Relaxed crystal structures

Nb6Mo5Pt (Immm), relaxed in r2SCAN:
{"group": "Immm", "cell": {"a": 4.554, "b": 6.429, "c": 13.652}, "sites": [["Nb", "4g", 0, 0.2417, 0], ["Nb", "8l", 0, 0.2536, 0.3308], ["Mo", "2b", 0, 0.5, 0.5], ["Mo", "4i", 0, 0, 0.1673], ["Mo", "4j", 0.5, 0, 0.3373], ["Pt", "2c", 0.5, 0.5, 0]]}

Nb6Mo5Pt (Immm), relaxed in PBEsol:
{"group": "Immm", "cell": {"a": 4.519, "b": 6.383, "c": 13.548}, "sites": [["Nb", "4g", 0, 0.2416, 0], ["Nb", "8l", 0, 0.2536, 0.3309], ["Mo", "2b", 0, 0.5, 0.5], ["Mo", "4i", 0, 0, 0.1675], ["Mo", "4j", 0.5, 0, 0.3374], ["Pt", "2c", 0.5, 0.5, 0]]}
